Relaxed structures from a DFT study of interstitial F at the coincidence interface of B20 CoSi(001) with O-terminated α-quartz SiO2(0001)

They can include metastable forms and reference structures, such as a clean host or a free molecule. Learned potentials proposed many of the starting structures, and made any amorphous part.

A periodic cell (Co81O84Si116), relaxed in r2SCAN with the first 53 atoms held:
281
Lattice="8.7644 0 0 -4.3822 17.5288 0 0.4487 0.4788 22.386" pbc="T T T"
Si 4.961 2.106 0.055
Si 5.24 7.024 0.192
Co 1.742 8.999 0.379
Si 0.798 11.449 0.407
Si 0.875 2.585 0.453
Si -3.545 15.672 0.505
Si 0.904 15.664 0.513
Co 1.72 0.313 0.612
Co 6.08 4.742 0.554
Co 1.71 4.808 0.555
Si 0.775 6.864 0.585
Co 6.117 9.206 0.722
Co 1.696 13.531 0.729
Co 6.09 0.322 0.773
Co -2.66 13.545 0.801
Si -0.496 4.602 1.247
Si 8.269 0.207 1.279
Si -0.508 8.976 1.32
Si 3.877 13.313 1.329
Si 3.868 0.141 1.441
Co 3.057 2.437 1.383
Si 3.843 4.599 1.356
Co -1.408 6.84 1.446
Co 3.075 6.915 1.446
Si 3.875 9.056 1.356
Co -1.292 11.284 1.366
Si -0.504 13.457 1.439
Co 7.423 2.461 1.516
Co 2.893 11.208 1.535
Co -1.381 15.606 1.588
Co 3.031 15.618 1.562
Si 5.923 9.866 20.24
Si 1.779 1.91 20.289
Si 1.935 6.838 20.293
Si 1.665 12.05 20.29
Si -2.712 14.77 20.303
Si 1.408 17.558 20.334
Si 5.902 5.007 20.362
O 5.599 11.293 20.96
O 2.257 5.487 21.055
O 2.32 0.68 21.152
O 5.605 1.396 21.216
O 0.958 2.953 21.24
O -2.026 13.551 21.185
O 5.63 6.295 21.336
O 5.339 15.816 21.296
O 1.158 16.252 21.252
O 1.503 8 21.426
O 6.083 8.739 21.401
O 1.635 10.843 21.438
O 1.351 13.187 21.415
O 6.093 3.86 21.544
Si -2.283 12.115 22.076
Co 0.836 1.567 2.693
Co 5.193 1.591 2.746
Si 1.707 3.797 2.696
Si 6.037 3.792 2.659
Co 0.842 5.94 2.712
Co 5.186 5.951 2.687
Si 1.69 8.198 2.691
Si 6.042 8.172 2.727
Co 0.758 10.285 2.692
Co 5.2 10.339 2.787
Si -2.733 12.514 2.775
Si 1.661 12.567 2.789
Co 0.805 14.728 2.838
Co 5.152 14.713 2.782
Si -2.723 16.947 2.788
Si 1.69 16.946 2.814
Si -1.325 5.948 3.525
Si 3.067 5.973 3.544
Si -1.352 10.356 3.539
Si 3.052 1.589 3.564
Si 7.443 1.597 3.579
Co -0.407 3.723 3.609
Co 3.937 3.716 3.613
Co -0.438 8.098 3.615
Co 3.942 8.117 3.635
Si 3.048 10.354 3.581
Si -1.352 14.734 3.642
Si 3.041 14.737 3.632
Co -0.459 12.482 3.667
Co 3.914 12.481 3.681
Co -0.451 16.879 3.699
Co 3.942 16.891 3.686
Co 1.75 4.631 4.886
Co 6.146 4.627 4.873
Si 0.89 6.779 4.926
Si 5.263 6.768 4.911
Co 1.742 9.031 4.882
Co 6.109 9.025 4.893
Co -2.665 13.41 4.942
Co 1.728 0.277 4.95
Co 6.14 0.268 4.953
Si 0.875 2.401 4.967
Si 5.272 2.405 4.958
Si 0.861 11.165 4.954
Si 5.247 11.174 4.984
Co 1.736 13.399 4.96
Si -3.54 15.562 5.013
Si 0.868 15.567 5.021
Si 3.892 4.588 5.741
Si -0.517 8.992 5.73
Si 3.869 0.207 5.836
Co 3.021 2.419 5.827
Si -0.483 4.591 5.755
Co -1.357 6.83 5.752
Co 3.022 6.831 5.796
Si 3.88 8.977 5.766
Co -1.378 11.225 5.836
Co 2.975 11.223 5.845
Si -0.517 13.363 5.802
Si 3.868 13.355 5.816
Si 8.238 0.222 5.851
Co 7.42 2.473 5.851
Co -1.399 15.622 5.854
Co 2.996 15.627 5.881
Co 5.244 5.928 7.041
Co 0.77 1.544 7.145
Co 5.263 1.513 7.088
Si 1.691 3.749 7.121
Co 0.844 5.899 7.08
Si 1.726 8.132 7.135
Si 6.083 8.166 7.092
Co 0.833 10.244 7.053
Co 5.176 10.294 7.105
Co 0.816 14.675 7.105
Si 6.131 3.778 7.178
Si -2.727 12.544 7.197
Co 5.141 14.718 7.156
Si -2.735 16.913 7.214
Si 1.643 12.478 7.338
Si 1.69 16.935 7.3
Co 3.943 3.756 7.886
Si 3.098 5.945 7.926
Si -1.258 6.066 7.884
Co -0.407 8.132 7.93
Si 3.016 10.292 7.925
Si 2.938 14.609 7.924
Si -1.376 14.664 7.884
Si 3.22 1.55 8.004
Co 3.933 8.066 8.038
Si -1.229 10.427 8.016
Co 3.897 12.479 8.012
Co -0.536 12.581 8.031
Si 7.385 1.544 8.126
Co -0.45 16.792 8.097
Co -0.411 3.665 8.191
Co 3.871 16.92 8.203
Co 1.767 0.361 9.204
Co 6.318 4.887 9.244
Co 6.166 9.075 9.168
Co 5.807 2.754 9.287
Co 1.813 4.656 9.286
Si 5.356 6.859 9.35
Co -2.75 13.377 9.348
Si 1.152 2.463 9.381
Si 0.92 6.863 9.426
Co 1.816 8.928 9.378
Co 0.697 11.085 9.426
Si 5.252 11.124 9.443
Co 1.608 15.791 9.359
Co 1.849 13.235 9.646
Co 5.376 0.532 9.7
Si -2.818 15.69 9.7
Co 3.873 14.918 9.835
Si 4.172 4.635 9.925
Co -0.584 14.908 9.937
Co 3.377 2.422 10.032
Si -0.469 9.165 10.005
Co 2.945 11.061 9.986
Si -0.398 4.924 10.122
Co -1.246 7.079 10.124
Si 4.052 9.035 10.149
Co 3.065 6.661 10.249
Si 3.071 17.143 10.333
Si -0.819 12.597 10.362
Si -0.938 17.292 10.508
Si 4.075 12.869 10.629
Si 5.608 1.949 11.343
Si 1.666 14.656 11.298
Si 1.967 5.103 11.43
Si 1.64 10.006 11.419
O 4.068 8.051 11.573
O 3.825 17.659 11.707
O 0.211 4.922 11.835
O -1.174 12.175 11.934
O 7.177 6.836 11.993
O 0.164 14.943 12.007
O 4.219 2.492 12.092
O -1.245 17.083 12.142
O 0.154 9.963 12.185
O 4.324 12.75 12.256
O 6.692 2.031 12.578
O 2.539 14.673 12.692
O 2.529 4.387 12.772
O 2.488 9.662 12.796
Si -0.66 5.97 12.915
Si 7.913 1.043 13.025
Si -0.539 11.175 13.036
Si 3.64 8.571 13.078
Si -0.488 16.004 13.085
Si 3.659 3.376 13.344
Si 3.673 13.727 13.361
O 0.423 1.911 13.529
O 0.533 6.782 13.64
O 4.88 9.275 13.791
O 0.556 12.016 13.873
O 0.617 16.816 13.918
O 4.82 4.242 14.022
O 7.376 4.991 13.969
O 3.064 7.369 13.992
O -1.562 10.44 14.022
O 4.806 14.679 13.969
O -1.407 15.166 14.098
O 2.943 2.347 14.343
O 3.079 17.629 14.255
O 3.02 12.809 14.51
Si 1.43 2.008 14.813
Si 1.668 7.03 14.759
Si 6.059 9.637 14.818
Si 6.14 4.549 14.908
Si -2.672 14.609 14.927
Si 1.757 17.106 15.021
Si 1.623 12.237 15.068
O 1.435 0.568 15.515
O 6.584 8.266 15.506
O -2.42 13.1 15.458
O 1.853 5.696 15.63
O 6.534 3.202 15.697
O 1.235 8.271 15.696
O 1.018 3.181 15.847
O 1.944 10.828 15.765
O 2.105 15.74 15.803
O 5.814 5.754 15.932
O 5.623 0.731 16.031
O 5.529 10.626 15.981
O 1.036 13.317 16.124
O -2.973 15.527 16.206
Si 6.117 7.183 16.624
Si 1.485 9.559 16.636
Si 5.882 12.067 16.622
Si 1.425 4.522 16.659
Si -3.019 17.046 16.733
Si 6.015 2.115 16.784
Si 1.497 14.685 16.873
O 4.749 7.68 17.326
O 0.107 9.94 17.386
O 4.537 12.57 17.35
O 4.725 2.7 17.542
O 0.108 4.939 17.49
O 4.356 17.213 17.539
O 2.696 4.343 17.634
O 0.195 15.34 17.553
O -1.698 17.261 17.629
O 7.291 7.031 17.725
O 2.648 9.254 17.701
O -1.663 11.907 17.683
O 7.217 1.849 17.82
O 2.647 14.34 17.956
Si 3.835 8.442 18.417
Si -0.621 10.924 18.435
Si 3.79 3.567 18.533
Si -0.529 5.99 18.538
Si 3.791 13.36 18.541
Si -0.662 16.361 18.478
Si 8.172 0.79 18.585
O 0.705 1.551 19.127
O 0.343 17.441 19.132
O 4.74 9.512 19.225
O 0.473 11.823 19.225
O 4.74 4.633 19.328
O 0.654 6.785 19.28
O 4.909 14.19 19.334
O 3.207 7.389 19.451
O -1.427 9.99 19.479
O 3.051 12.28 19.512
O -1.501 15.433 19.491
O 3.054 2.625 19.584
O 7.299 5.19 19.593
O 2.911 17.585 19.725

A periodic cell (Co81O84Si116, net moment 16.5 μB), relaxed in r2SCAN with the first 53 atoms held:
281
Lattice="8.7644 0 0 -4.3822 17.5288 0 0.4487 0.4788 22.386" pbc="T T T"
Si 4.961 2.106 0.055
Si 5.24 7.024 0.192
Co 1.742 8.999 0.379
Si 0.798 11.449 0.406
Si 0.875 2.586 0.453
Si -3.545 15.672 0.505
Si 0.904 15.664 0.513
Co 1.72 0.313 0.612
Co 6.08 4.742 0.554
Co 1.71 4.808 0.555
Si 0.775 6.864 0.585
Co 6.117 9.206 0.723
Co 1.696 13.531 0.729
Co 6.09 0.322 0.773
Co -2.66 13.545 0.8
Si -0.496 4.602 1.247
Si 8.268 0.207 1.279
Si -0.508 8.976 1.32
Si 3.876 13.313 1.329
Si 3.868 0.141 1.441
Co 3.057 2.437 1.383
Si 3.843 4.599 1.356
Co -1.408 6.839 1.446
Co 3.075 6.915 1.446
Si 3.875 9.056 1.356
Co -1.292 11.284 1.366
Si -0.504 13.457 1.439
Co 7.423 2.461 1.516
Co 2.893 11.208 1.535
Co -1.381 15.605 1.589
Co 3.031 15.618 1.562
Si 5.923 9.866 20.24
Si 1.779 1.91 20.289
Si 1.935 6.838 20.293
Si 1.665 12.05 20.29
Si -2.712 14.77 20.303
Si 1.408 17.558 20.334
Si 5.902 5.007 20.361
O 5.599 11.293 20.96
O 2.257 5.487 21.055
O 2.32 0.68 21.152
O 5.605 1.396 21.216
O 0.958 2.953 21.24
O -2.026 13.55 21.185
O 5.63 6.295 21.337
O 5.339 15.816 21.296
O 1.158 16.252 21.252
O 1.503 8 21.426
O 6.083 8.739 21.401
O 1.635 10.843 21.438
O 1.351 13.187 21.415
O 6.093 3.86 21.544
Si -2.283 12.115 22.076
Co 0.812 1.563 2.699
Si 1.699 3.8 2.698
Si 6.056 3.774 2.721
Co 0.817 5.937 2.721
Co 5.179 5.916 2.672
Si 1.675 8.186 2.699
Si 6.043 8.153 2.749
Co 0.757 10.286 2.699
Co 5.191 1.577 2.756
Co 5.188 10.332 2.789
Si -2.736 12.508 2.775
Si 1.646 12.544 2.797
Co 5.144 14.695 2.8
Si -2.722 16.945 2.781
Si 1.691 16.935 2.813
Co 0.79 14.712 2.851
Si -1.336 5.953 3.538
Si 3.049 5.97 3.547
Si -1.364 10.344 3.542
Si 3.043 1.594 3.557
Si 7.442 1.587 3.584
Co -0.42 3.716 3.626
Co 3.925 3.709 3.619
Co -0.448 8.095 3.633
Co 3.936 8.091 3.636
Si 3.029 10.329 3.576
Si -1.361 14.73 3.644
Si 3.034 14.733 3.631
Co -0.459 12.478 3.677
Co 3.902 12.473 3.703
Co -0.435 16.875 3.715
Co 3.947 16.886 3.69
Co 1.732 0.298 4.929
Co 6.119 0.287 4.949
Co 1.752 4.634 4.889
Co 6.127 4.63 4.883
Si 0.867 6.773 4.941
Si 5.245 6.758 4.939
Co 1.728 9.032 4.9
Co 6.09 9.014 4.908
Co -2.673 13.411 4.939
Si 0.867 2.416 4.968
Si 5.242 2.416 4.966
Si 0.837 11.148 4.972
Si 5.244 11.165 4.986
Co 1.725 13.395 4.955
Si -3.547 15.556 5.021
Si 0.85 15.559 5.064
Si -0.505 4.602 5.747
Si 8.239 0.209 5.845
Co 7.374 2.449 5.823
Si 3.879 4.581 5.758
Co -1.383 6.822 5.788
Co 3.001 6.821 5.813
Si -0.537 8.979 5.756
Si 3.859 8.957 5.774
Co -1.387 11.217 5.848
Si -0.509 13.359 5.814
Si 3.859 13.371 5.83
Co -1.407 15.634 5.847
Si 3.848 0.208 5.857
Co 3.009 2.428 5.851
Co 2.947 11.24 5.863
Co 2.976 15.623 5.873
Co 0.792 1.538 7.098
Co 5.208 1.504 7.088
Si 1.694 3.746 7.142
Co 0.827 5.902 7.088
Co 5.186 5.896 7.08
Si 6.048 8.135 7.114
Co 0.816 10.238 7.091
Co 5.136 10.284 7.107
Si 6.09 3.736 7.198
Si 1.692 8.122 7.156
Si -2.733 12.528 7.195
Co 0.813 14.679 7.193
Co 5.151 14.707 7.166
Si -2.719 16.932 7.242
Si 1.664 16.936 7.342
Si 1.653 12.485 7.383
Si -1.395 14.646 7.83
Si 3.036 5.946 7.948
Si 7.458 5.989 7.942
Si 7.404 1.531 7.978
Co 3.943 3.719 7.968
Co -0.421 3.775 7.955
Co -0.451 8.096 7.952
Si 2.996 10.294 7.96
Si -1.261 10.399 8.024
Co 3.913 12.467 8.006
Co -0.538 12.567 8.042
Si 2.977 14.693 7.956
Si 3.161 1.584 8.063
Co 3.895 8.07 8.059
Co 3.901 16.923 8.114
Co -0.504 16.814 8.246
Co 6.164 4.723 9.242
Co 6.124 9.056 9.177
Co 1.713 0.437 9.272
Co 1.708 4.635 9.293
Si 5.303 6.818 9.347
Co 1.737 8.938 9.376
Co -2.727 13.394 9.357
Si 0.699 2.436 9.536
Si 0.815 6.811 9.458
Co 0.658 11.129 9.521
Si 5.227 11.121 9.459
Co 1.755 16.006 9.473
Co 5.459 0.868 9.635
Co 1.942 13.391 9.578
Si -2.579 15.742 9.631
Co 7.162 2.676 9.848
Co -0.254 14.54 9.778
Si 4.035 4.731 9.936
Co 4.07 15.063 9.852
Si -0.525 9.098 10.026
Co 2.954 11.08 10.01
Co -1.332 6.983 10.139
Co 3.038 2.508 10.222
Si -0.504 4.726 10.199
Co 2.966 6.699 10.236
Si 4.009 9.046 10.159
Si 3.24 17.674 10.204
Si -1.04 12.37 10.409
Si -0.828 17.643 10.523
Si 4.068 12.926 10.601
Si 1.665 14.773 11.321
Si 5.715 2.163 11.425
Si 1.891 5.129 11.44
Si 1.624 10.044 11.462
O 4.027 8.062 11.578
O 3.82 17.699 11.767
O 0.203 4.956 11.915
O 4.281 2.837 11.992
O 7.104 6.79 12.013
O -1.308 12.087 12.018
O 0.185 14.873 12.085
O -1.125 17.077 12.064
O 4.324 12.803 12.231
O 0.176 9.968 12.286
O 2.628 14.776 12.642
O 6.499 1.868 12.843
O 2.53 4.561 12.827
O 2.524 9.722 12.812
Si -0.696 5.989 12.957
Si 7.866 1.006 13.12
Si 3.635 8.592 13.09
Si -0.563 11.153 13.114
Si -0.455 16.003 13.08
Si 3.647 3.518 13.348
Si 3.677 13.766 13.349
O 0.34 1.948 13.591
O 0.462 6.85 13.685
O 4.899 9.25 13.809
O 0.498 12.07 13.912
O 0.641 16.801 13.941
O 7.356 5.007 14.022
O 3.022 7.402 13.994
O 4.804 14.685 14.002
O 4.784 4.299 14.142
O -1.537 10.404 14.13
O -1.438 15.229 14.084
O 2.911 2.367 14.191
O 3.147 17.532 14.34
O 2.967 12.854 14.466
Si 1.437 2.033 14.792
Si 1.634 7.062 14.772
Si 6.042 9.626 14.873
Si -2.666 14.635 14.942
Si 6.142 4.559 14.981
Si 1.606 12.255 15.074
Si 1.774 17.076 15.057
O 1.508 0.592 15.495
O -2.407 13.124 15.474
O 1.838 5.718 15.626
O 6.566 8.262 15.568
O 6.546 3.193 15.729
O 1.225 8.286 15.739
O 1.956 10.832 15.736
O 2.092 15.705 15.84
O 1.085 3.19 15.863
O 5.834 5.74 16.034
O 5.49 10.645 16.001
O 5.64 0.716 16.055
O 1.04 13.291 16.185
O -2.961 15.557 16.221
Si 1.479 9.593 16.643
Si 5.862 12.091 16.629
Si 1.424 4.553 16.667
Si 6.1 7.189 16.688
Si -3.012 17.085 16.722
Si 5.996 2.111 16.803
Si 1.474 14.673 16.917
O 4.712 7.694 17.339
O 4.506 12.614 17.329
O 0.096 9.997 17.37
O 4.68 2.709 17.511
O 0.081 4.959 17.468
O 4.344 17.277 17.491
O 0.161 15.343 17.557
O 2.679 4.397 17.667
O 2.628 9.298 17.73
O -1.701 11.928 17.71
O -1.716 17.289 17.658
O 7.261 7.059 17.805
O 7.171 1.873 17.879
O 2.612 14.355 18.023
Si 3.813 8.469 18.43
Si -0.635 10.954 18.441
Si 3.776 3.583 18.529
Si -0.677 16.375 18.485
Si 8.158 0.804 18.588
Si -0.535 5.991 18.552
Si 3.777 13.369 18.553
O 0.694 1.553 19.139
O 0.341 17.446 19.134
O 4.736 9.532 19.225
O 0.464 11.849 19.23
O 4.751 4.632 19.318
O 0.666 6.773 19.27
O 4.907 14.188 19.338
O 3.204 7.408 19.464
O -1.425 10.001 19.481
O 3.056 12.268 19.517
O -1.504 15.443 19.501
O 3.046 2.634 19.58
O 7.316 5.176 19.619
O 2.913 17.568 19.723

A periodic cell (Co81FO84Si116), relaxed in r2SCAN with the first 53 atoms held:
282
Lattice="8.7644 0 0 -4.3822 17.5288 0 0.4487 0.4788 22.386" pbc="T T T"
Si 4.961 2.106 0.055
Si 5.24 7.024 0.192
Co 1.742 8.999 0.379
Si 0.798 11.449 0.407
Si 0.875 2.585 0.453
Si -3.545 15.672 0.505
Si 0.904 15.664 0.513
Co 1.72 0.313 0.612
Co 6.08 4.742 0.554
Co 1.71 4.808 0.555
Si 0.775 6.864 0.585
Co 6.117 9.206 0.722
Co 1.696 13.531 0.729
Co 6.09 0.322 0.773
Co -2.66 13.545 0.801
Si -0.496 4.602 1.247
Si 8.269 0.207 1.279
Si -0.508 8.976 1.32
Si 3.877 13.313 1.329
Si 3.868 0.141 1.441
Co 3.057 2.437 1.383
Si 3.843 4.599 1.356
Co -1.408 6.84 1.446
Co 3.075 6.915 1.446
Si 3.875 9.056 1.356
Co -1.292 11.284 1.366
Si -0.504 13.457 1.439
Co 7.423 2.461 1.516
Co 2.893 11.208 1.535
Co -1.381 15.606 1.588
Co 3.031 15.618 1.562
Si 5.923 9.866 20.24
Si 1.779 1.91 20.289
Si 1.935 6.838 20.293
Si 1.665 12.05 20.29
Si -2.712 14.77 20.303
Si 1.408 17.558 20.334
Si 5.902 5.007 20.362
O 5.599 11.293 20.96
O 2.257 5.487 21.055
O 2.32 0.68 21.152
O 5.605 1.396 21.216
O 0.958 2.953 21.24
O -2.026 13.551 21.185
O 5.63 6.295 21.336
O 5.339 15.816 21.296
O 1.158 16.252 21.252
O 1.503 8 21.426
O 6.083 8.739 21.401
O 1.635 10.843 21.438
O 1.351 13.187 21.415
O 6.093 3.86 21.544
Si -2.283 12.115 22.076
Co 0.835 1.568 2.686
Co 5.188 1.592 2.736
Si 1.706 3.799 2.691
Si 6.035 3.794 2.654
Co 0.837 5.944 2.711
Co 5.182 5.954 2.686
Si 1.687 8.2 2.694
Si 6.038 8.173 2.73
Co 0.753 10.286 2.696
Co 5.195 10.338 2.792
Si -2.736 12.511 2.775
Si 1.657 12.565 2.793
Co 0.801 14.725 2.84
Co 5.151 14.712 2.781
Si -2.723 16.946 2.783
Si 1.685 16.942 2.812
Si -1.332 5.951 3.527
Si 3.063 5.977 3.543
Si -1.357 10.355 3.546
Si 3.049 1.59 3.559
Si 7.44 1.593 3.569
Co -0.407 3.727 3.597
Co 3.931 3.716 3.604
Co -0.445 8.097 3.621
Co 3.937 8.117 3.639
Si 3.04 10.353 3.586
Si -1.354 14.736 3.645
Si 3.037 14.732 3.63
Co -0.462 12.482 3.677
Co 3.91 12.478 3.682
Co -0.454 16.877 3.699
Co 3.941 16.89 3.671
Co 1.734 0.277 4.938
Co 6.128 0.269 4.94
Si 5.254 2.404 4.94
Co 1.755 4.635 4.875
Co 6.127 4.628 4.859
Si 0.879 6.778 4.929
Si 5.253 6.764 4.922
Co 1.73 9.032 4.89
Co 6.1 9.022 4.901
Co -2.663 13.409 4.938
Si 0.87 2.401 4.954
Si 0.851 11.165 4.968
Si 5.239 11.17 4.992
Co 1.722 13.402 4.968
Si -3.539 15.567 5.006
Si 0.855 15.565 5.03
Si -0.499 4.595 5.73
Si 3.886 4.577 5.74
Si -0.532 8.98 5.745
Si 3.851 0.216 5.84
Si 8.245 0.216 5.819
Co 3.007 2.428 5.836
Co 7.399 2.459 5.804
Co -1.377 6.817 5.77
Co 3.015 6.827 5.802
Si 3.866 8.975 5.773
Co -1.383 11.223 5.848
Si -0.525 13.378 5.82
Si 3.855 13.35 5.81
Co 2.963 11.222 5.855
Co -1.4 15.639 5.868
Co 2.986 15.62 5.863
Co 0.781 1.534 7.114
Co 5.192 1.53 7.062
Si 1.697 3.737 7.124
Co 0.837 5.902 7.068
Co 5.207 5.901 7.064
Si 1.699 8.127 7.141
Si 6.062 8.144 7.102
Co 0.813 10.242 7.071
Co 5.162 10.285 7.113
Co 0.803 14.693 7.135
Co 5.125 14.698 7.122
Si 6.092 3.727 7.17
Si -2.728 12.547 7.183
Si -2.729 16.916 7.238
Si 1.671 16.964 7.272
Si 1.639 12.491 7.359
Co 3.945 3.73 7.919
Si 3.057 5.944 7.931
Si -1.291 5.986 7.923
Co -0.445 8.088 7.936
Si 2.995 10.296 7.94
Si -1.406 14.72 7.912
Si 2.94 14.666 7.924
Si 7.392 1.548 7.98
Co -0.407 3.766 7.959
Co 3.909 8.071 8.049
Si -1.241 10.431 8.039
Co 3.906 12.478 8.005
Co -0.549 12.602 8.034
Si 3.133 1.572 8.076
Co 3.871 16.913 8.062
Co -0.432 16.864 8.167
Co 6.187 4.705 9.203
Co 6.15 9.055 9.174
Co 1.677 0.293 9.268
Co 1.727 4.644 9.258
Si 5.319 6.791 9.327
Co -2.742 13.392 9.309
Si 0.847 6.803 9.418
Co 1.774 8.923 9.387
Co 0.691 11.123 9.446
Si 5.247 11.128 9.443
Co 1.706 15.991 9.402
Si 0.815 2.403 9.508
Co 5.499 0.853 9.558
Co 1.931 13.356 9.596
Co 3.983 15.047 9.755
Co 7.247 2.646 9.875
Si 4.051 4.667 9.919
Co -0.464 14.776 9.898
Si -0.489 9.121 9.989
Co 2.945 11.097 9.982
Co 3.092 2.509 10.095
Co -1.304 6.991 10.125
Si 4.026 9.041 10.147
Si -0.475 4.725 10.161
Co 3 6.68 10.217
Si -2.622 15.623 10.178
Si 3.218 17.544 10.19
Si -0.862 12.572 10.372
Si -0.812 17.662 10.466
Si 4.089 12.963 10.555
Si 1.686 14.781 11.266
Si 5.694 2.113 11.376
Si 1.918 5.106 11.41
Si 1.587 10.025 11.403
O 4.042 8.078 11.576
O 3.802 17.679 11.738
F -2.893 15.582 11.784
O 0.228 4.952 11.884
O -1.222 12.161 11.94
O 4.265 2.728 11.985
O 7.139 6.793 11.978
O 0.168 14.991 11.972
O -0.943 17.296 12.09
O 0.121 9.954 12.198
O 4.343 12.851 12.182
O 2.579 14.761 12.639
O 6.518 1.866 12.786
O 2.544 4.504 12.783
O 2.478 9.73 12.764
Si -0.684 5.967 12.929
Si -0.584 11.164 13.042
Si 7.872 0.997 13.091
Si 3.596 8.609 13.072
Si -0.452 16.079 13.05
Si 3.652 3.456 13.32
Si 3.665 13.769 13.324
O 0.351 1.934 13.559
O 0.44 6.83 13.696
O 4.821 9.281 13.836
O 0.483 12.009 13.903
O 7.346 4.971 13.963
O 2.987 7.404 13.955
O -1.617 10.423 14.004
O -1.451 15.276 14.029
O 0.671 16.744 13.98
O 4.787 4.262 14.098
O 4.754 14.66 14.067
O 2.912 2.346 14.207
O 3.157 17.538 14.322
O 2.957 12.796 14.392
Si 1.426 2.033 14.781
Si 1.621 7.062 14.767
Si 6.016 9.656 14.839
Si 6.136 4.553 14.941
Si -2.654 14.658 14.914
Si 1.603 12.239 15.045
Si 1.804 17.071 15.069
O 1.478 0.609 15.512
O 6.56 8.297 15.534
O -2.359 13.153 15.463
O 1.851 5.732 15.634
O 6.544 3.212 15.729
O 1.216 8.296 15.721
O 1.963 10.838 15.749
O 1.065 3.212 15.826
O 2.148 15.725 15.881
O 5.658 0.725 16.043
O 5.834 5.769 15.958
O 5.522 10.682 15.983
O 1.056 13.312 16.131
O -2.923 15.57 16.207
Si 6.111 7.202 16.645
Si 1.482 9.591 16.641
Si 5.891 12.126 16.614
Si 1.433 4.55 16.656
Si -3.003 17.087 16.727
Si 6.014 2.115 16.798
Si 1.487 14.671 16.909
O 4.732 7.689 17.334
O 4.53 12.636 17.32
O 0.102 9.993 17.375
O 4.705 2.696 17.531
O 0.104 4.954 17.479
O 0.166 15.336 17.545
O 4.358 17.248 17.515
O 2.696 4.37 17.643
O 7.285 7.053 17.748
O 2.636 9.279 17.717
O -1.683 11.942 17.706
O -1.701 17.298 17.655
O 7.201 1.867 17.857
O 2.597 14.324 18.032
Si 3.822 8.456 18.422
Si -0.634 10.954 18.438
Si 3.785 3.572 18.53
Si -0.533 5.996 18.539
Si -0.671 16.369 18.476
Si 8.169 0.796 18.588
Si 3.781 13.358 18.554
O 0.702 1.553 19.134
O 0.348 17.436 19.13
O 4.736 9.517 19.23
O 0.462 11.843 19.237
O 4.743 4.63 19.327
O 0.654 6.784 19.283
O 4.9 14.182 19.351
O 3.203 7.397 19.455
O -1.43 9.999 19.474
O 3.059 12.25 19.513
O -1.507 15.439 19.49
O 3.049 2.631 19.583
O 7.299 5.19 19.593
O 2.914 17.577 19.727
